Relaxed structures: Pm-3m ScPt3(111) on P63/mmc CuS(0001)

3 cells of ScPt3(111) on 7 of CuS(0001), with [11-2] along [5-4-10]; the film is strained by +2.1% and +2.1% in the plane and −1.3% along its normal. The learned potential PET-MAD placed the film on the substrate, for up to three pairs of terminations. DFT then relaxed up to 6 Å on each side of the interface, with the rest of the substrate held and the rest of the film rigid, and the same atoms of each slab alone.

The interface (42 Cu, 54 Pt, 42 S and 18 Sc atoms), relaxed in r2SCAN+rVV10:
156
Lattice="-1.8775 9.7557 0 -7.5099 -6.5038 0 0 0 40.32" pbc="T T F"
Cu -7.535 -4.348 6.631
Cu -5.657 -1.096 6.631
Cu -1.903 -1.096 6.631
Cu -7.535 2.156 6.631
Cu -3.78 2.156 6.631
Cu -5.657 5.407 6.631
Cu -1.903 5.407 6.631
S -5.656 -3.265 6.83
S -7.534 -0.014 6.83
S -3.779 -0.014 6.83
S -0.024 -0.013 6.83
S -5.656 3.238 6.83
S -1.901 3.238 6.83
S -3.779 6.49 6.83
S -5.655 -3.251 9.016
S -7.533 0.001 9.016
S -3.778 0.001 9.016
S -0.023 0.001 9.016
S -5.655 3.253 9.016
S -1.9 3.253 9.016
S -3.778 6.505 9.016
Cu -7.534 -2.167 9.704
Cu -3.779 -2.167 9.704
Cu -5.657 1.084 9.704
Cu -1.902 1.084 9.704
Cu -7.534 4.336 9.704
Cu -3.779 4.336 9.704
Cu -1.902 7.588 9.704
Cu -7.51 -4.336 12.011
S -7.51 -2.168 12.011
S -3.755 -2.168 12.011
Cu -5.632 -1.084 12.011
Cu -1.877 -1.084 12.011
S -5.632 1.084 12.011
S -1.877 1.084 12.011
Cu -7.51 2.168 12.011
Cu -3.755 2.168 12.011
S -7.51 4.336 12.011
S -3.755 4.336 12.011
Cu -5.632 5.42 12.011
Cu -1.877 5.42 12.011
S -1.877 7.588 12.011
Cu -7.51 -2.168 14.335
Cu -3.755 -2.168 14.335
Cu -5.632 1.084 14.335
Cu -1.877 1.084 14.335
Cu -7.51 4.336 14.335
Cu -3.755 4.336 14.335
Cu -1.877 7.588 14.335
S -5.632 -3.252 15.03
S -7.51 0 15.03
S -3.755 0 15.03
S 0 0 15.03
S -5.632 3.252 15.03
S -1.877 3.252 15.03
S -3.755 6.504 15.03
S -5.636 -3.266 17.124
S -7.517 0.001 17.124
S -3.749 -0.003 17.126
S -5.644 3.24 17.148
S -1.866 3.245 17.149
S -3.762 6.516 17.148
S -1.878 9.751 17.151
Cu -5.64 -1.091 17.668
Cu -3.744 2.154 17.828
Cu -5.655 5.406 17.831
Cu -1.883 5.439 17.826
Cu -7.515 -4.337 17.859
Cu -1.881 -1.083 17.866
Cu -7.513 2.161 17.857
Cu -3.756 4.34 19.291
S -5.614 -1.076 19.887
Cu -1.893 1.473 20.067
Cu -7.182 4.192 20.083
Cu -2.164 7.401 20.074
S -7.289 -4.475 20.196
S -1.829 -0.798 20.199
S -7.742 2.077 20.186
S -3.908 2.285 20.185
S -1.894 5.243 20.183
S -5.456 5.515 20.175
Cu -7.401 -2.282 20.257
Cu -3.662 -2.002 20.26
Cu -5.795 1.07 20.267
Sc -7.497 -6.473 22.234
Sc -3.754 4.36 22.225
Sc -5.621 -1.061 22.404
Pt -6.572 -3.773 22.473
Pt -2.791 -0.531 22.475
Pt -7.5 1.128 22.479
Pt -4.582 1.641 22.501
Pt -0.969 4.982 22.502
Pt -5.665 6.447 22.511
Pt -1.853 2.235 22.562
Pt -6.527 3.782 22.57
Pt -2.841 7.056 22.562
Pt -6.272 -5.402 24.704
Sc -8.114 -3.212 24.707
Pt -5.326 -2.686 24.686
Sc -2.511 -2.147 24.706
Pt -7.184 -0.506 24.687
Pt -4.364 0.01 24.683
Pt -1.542 0.552 24.706
Pt -9.065 1.676 24.702
Sc -6.235 2.173 24.707
Pt -3.424 2.754 24.729
Pt -5.293 4.886 24.733
Pt -2.514 5.437 24.729
Pt -7.809 -4.856 26.951
Sc -4.993 -4.314 26.951
Pt -6.87 -2.146 26.951
Pt -4.054 -1.604 26.951
Pt -1.238 -1.062 26.951
Sc -8.748 0.022 26.951
Pt -5.931 0.564 26.951
Sc -3.115 1.106 26.951
Pt -7.809 2.732 26.951
Pt -4.993 3.274 26.951
Pt -2.176 3.816 26.951
Pt -4.054 5.984 26.951
Sc -7.496 -6.482 29.215
Pt -6.557 -3.772 29.215
Pt -3.741 -3.23 29.215
Pt -8.435 -1.604 29.215
Sc -5.619 -1.062 29.215
Pt -2.802 -0.52 29.215
Pt -7.496 1.106 29.215
Pt -4.68 1.648 29.215
Pt -1.864 2.19 29.215
Pt -6.557 3.816 29.215
Sc -3.741 4.358 29.215
Pt -2.802 7.068 29.215
Pt -6.242 -5.392 31.456
Sc -8.123 -3.229 31.487
Pt -5.305 -2.69 31.457
Sc -2.491 -2.146 31.487
Pt -7.188 -0.516 31.457
Pt -4.364 0.028 31.456
Pt -1.556 0.568 31.457
Pt -9.06 1.646 31.457
Sc -6.246 2.19 31.487
Pt -3.428 2.73 31.457
Pt -5.311 4.903 31.457
Pt -2.487 5.447 31.456
Pt -7.819 -4.81 33.693
Sc -4.994 -4.312 33.711
Pt -6.905 -2.172 33.693
Pt -4.013 -1.616 33.693
Pt -1.272 -1.088 33.693
Sc -8.749 0.024 33.711
Pt -5.941 0.61 33.693
Sc -3.117 1.108 33.711
Pt -7.768 2.719 33.693
Pt -5.027 3.248 33.693
Pt -2.135 3.803 33.693
Pt -4.063 6.03 33.693

The strained slab of Pm-3m ScPt3(111) alone (54 Pt and 18 Sc atoms), relaxed in r2SCAN+rVV10:
72
Lattice="-1.8775 9.7557 0 -7.5099 -6.5038 0 0 0 25.6" pbc="T T F"
Sc -7.51 -6.474 7.173
Pt -6.585 -3.76 7.2
Pt -3.725 -3.198 7.212
Pt -8.441 -1.634 7.211
Sc -5.633 -1.054 7.173
Pt -2.809 -0.55 7.211
Pt -7.48 1.137 7.211
Pt -4.707 1.66 7.2
Pt -1.848 2.221 7.211
Pt -6.563 3.786 7.211
Sc -3.755 4.365 7.173
Pt -2.83 7.08 7.2
Pt -6.26 -5.392 9.429
Sc -8.132 -3.225 9.387
Pt -5.32 -2.679 9.429
Sc -2.499 -2.141 9.387
Pt -7.193 -0.515 9.431
Pt -4.382 0.028 9.429
Pt -1.56 0.569 9.431
Pt -9.075 1.656 9.429
Sc -6.254 2.195 9.387
Pt -3.443 2.74 9.429
Pt -5.315 4.905 9.431
Pt -2.505 5.448 9.429
Pt -7.818 -4.851 11.668
Sc -5.002 -4.309 11.668
Pt -6.88 -2.141 11.668
Pt -4.063 -1.599 11.668
Pt -1.247 -1.057 11.668
Sc -8.757 0.027 11.668
Pt -5.941 0.569 11.668
Sc -3.125 1.111 11.668
Pt -7.818 2.737 11.668
Pt -5.002 3.279 11.668
Pt -2.186 3.821 11.668
Pt -4.063 5.989 11.668
Sc -7.505 -6.477 13.932
Pt -6.567 -3.767 13.932
Pt -3.75 -3.225 13.932
Pt -8.444 -1.599 13.932
Sc -5.628 -1.057 13.932
Pt -2.812 -0.515 13.932
Pt -7.505 1.111 13.932
Pt -4.689 1.653 13.932
Pt -1.873 2.195 13.932
Pt -6.567 3.821 13.932
Sc -3.75 4.363 13.932
Pt -2.812 7.073 13.932
Pt -6.251 -5.388 16.173
Sc -8.133 -3.225 16.205
Pt -5.315 -2.685 16.174
Sc -2.5 -2.141 16.205
Pt -7.198 -0.512 16.175
Pt -4.374 0.032 16.173
Pt -1.565 0.572 16.175
Pt -9.07 1.651 16.174
Sc -6.255 2.195 16.205
Pt -3.437 2.735 16.174
Pt -5.32 4.908 16.175
Pt -2.496 5.452 16.173
Pt -7.828 -4.805 18.41
Sc -5.004 -4.307 18.428
Pt -6.914 -2.167 18.411
Pt -4.022 -1.612 18.411
Pt -1.282 -1.083 18.411
Sc -8.759 0.028 18.428
Pt -5.95 0.615 18.41
Sc -3.126 1.112 18.428
Pt -7.777 2.724 18.411
Pt -5.037 3.253 18.411
Pt -2.145 3.808 18.411
Pt -4.073 6.035 18.41

The interface (42 Cu, 54 Pt, 42 S and 18 Sc atoms), relaxed in r2SCAN+rVV10:
156
Lattice="-1.8775 9.7557 0 -7.5099 -6.5038 0 0 0 40.96" pbc="T T F"
Cu -7.516 -4.341 6.773
S -7.516 -2.173 6.788
S -3.761 -2.173 6.788
Cu -5.638 -1.089 6.773
Cu -1.883 -1.089 6.773
S -5.638 1.079 6.788
S -1.883 1.079 6.788
Cu -7.516 2.163 6.773
Cu -3.761 2.163 6.773
S -7.516 4.331 6.788
S -3.761 4.331 6.788
Cu -5.638 5.415 6.773
Cu -1.883 5.415 6.773
S -1.883 7.582 6.788
Cu -7.507 -2.171 9.064
Cu -3.752 -2.171 9.064
Cu -5.629 1.081 9.064
Cu -1.874 1.081 9.064
Cu -7.507 4.333 9.064
Cu -3.752 4.333 9.064
Cu -1.874 7.585 9.064
S -5.631 -3.256 9.804
S -7.508 -0.004 9.804
S -3.753 -0.004 9.804
S -9.386 3.248 9.804
S -5.631 3.248 9.804
S -1.876 3.248 9.804
S -3.753 6.5 9.804
S -5.632 -3.252 11.901
S -7.51 0 11.901
S -3.755 0 11.901
S 0 0 11.901
S -5.632 3.252 11.901
S -1.877 3.252 11.901
S -3.755 6.504 11.901
Cu -7.51 -4.336 12.596
Cu -5.632 -1.084 12.596
Cu -1.877 -1.084 12.596
Cu -7.51 2.168 12.596
Cu -3.755 2.168 12.596
Cu -5.632 5.42 12.596
Cu -1.877 5.42 12.596
S -7.51 -4.336 14.919
Cu -7.51 -2.168 14.919
Cu -3.755 -2.168 14.919
S -5.632 -1.084 14.919
S -1.877 -1.084 14.919
Cu -5.632 1.084 14.919
Cu -1.877 1.084 14.919
S -7.51 2.168 14.919
S -3.755 2.168 14.919
Cu -7.51 4.336 14.919
Cu -3.755 4.336 14.919
S -5.632 5.42 14.919
S -1.877 5.42 14.919
Cu -1.877 7.588 14.919
Cu -5.634 -1.094 17.246
Cu -3.773 2.171 17.222
Cu -5.611 5.444 17.247
Cu -1.866 5.376 17.213
Cu -1.881 -1.008 17.268
Cu -7.549 2.194 17.263
Cu -7.676 -4.186 17.413
S -7.511 -6.422 17.906
S -5.626 -3.253 17.913
S -7.517 0.002 17.879
S -3.796 0.021 17.927
S -5.675 3.272 17.904
S -3.72 6.571 17.88
S -2.069 3.338 18.106
S -5.361 -3.3 20.033
S -7.438 -0.165 20
S -5.501 3.2 20.049
Cu -3.39 4.102 19.989
S -3.61 6.415 20.009
S -3.795 -0.013 20.064
S -9.223 3.185 20.058
Cu -7.142 -2.338 20.835
Cu -7.394 4.328 20.791
Cu -1.701 7.511 20.767
Cu -3.517 -2.13 20.856
Cu -1.796 0.415 20.9
Cu -5.74 1.021 20.857
S -1.739 3.408 21.308
Pt -7.385 0.905 22.937
Pt -6.369 -4.005 22.953
Sc -5.468 -1.271 22.982
Pt -2.711 -0.833 23.019
Pt -1.747 1.865 23.029
Sc -9.216 3.028 22.974
Pt -6.372 3.543 23.006
Sc -3.651 4.136 22.966
Pt -5.46 6.271 23.034
Pt -2.703 6.825 23.029
Pt -8.284 -1.798 23.061
Pt -4.565 1.4 23.06
Sc -7.976 -3.484 25.241
Pt -7.056 -0.767 25.24
Pt -1.407 0.319 25.231
Pt -8.927 1.408 25.24
Sc -6.127 1.927 25.227
Pt -7.997 4.132 25.229
Sc -4.237 7.354 25.249
Pt -5.191 -2.932 25.253
Pt -4.236 -0.235 25.269
Pt -3.289 2.493 25.266
Pt -5.174 4.633 25.269
Pt -2.376 5.191 25.263
Pt -7.678 -5.103 27.498
Pt -6.74 -2.393 27.498
Pt -3.923 -1.851 27.498
Sc -8.617 -0.225 27.498
Pt -5.801 0.317 27.498
Sc -2.985 0.859 27.498
Pt -7.678 2.485 27.498
Pt -4.862 3.027 27.498
Pt -2.046 3.569 27.498
Sc -6.74 5.195 27.498
Pt -3.923 5.737 27.498
Pt -2.985 8.447 27.498
Pt -6.427 -4.019 29.762
Pt -8.304 -1.851 29.762
Sc -5.488 -1.309 29.762
Pt -2.672 -0.767 29.762
Pt -7.365 0.859 29.762
Pt -4.549 1.401 29.762
Pt -1.733 1.943 29.762
Sc -9.243 3.027 29.762
Pt -6.427 3.569 29.762
Sc -3.611 4.111 29.762
Pt -5.488 6.279 29.762
Pt -2.672 6.821 29.762
Sc -7.993 -3.477 32.035
Pt -5.175 -2.937 32.004
Pt -7.058 -0.764 32.005
Pt -4.234 -0.22 32.003
Pt -1.425 0.32 32.005
Pt -8.93 1.399 32.004
Sc -6.115 1.943 32.035
Pt -3.297 2.483 32.004
Pt -7.989 4.116 32.003
Pt -5.18 4.656 32.005
Pt -2.356 5.2 32.003
Sc -4.238 7.363 32.035
Pt -7.688 -5.057 34.24
Pt -6.774 -2.419 34.241
Pt -3.882 -1.864 34.241
Pt -5.81 0.363 34.24
Pt -7.637 2.472 34.241
Pt -4.897 3.001 34.241
Pt -2.005 3.556 34.241
Pt -3.933 5.783 34.24
Pt -3.019 8.421 34.241
Sc -8.619 -0.224 34.258
Sc -2.986 0.86 34.258
Sc -6.741 5.196 34.258
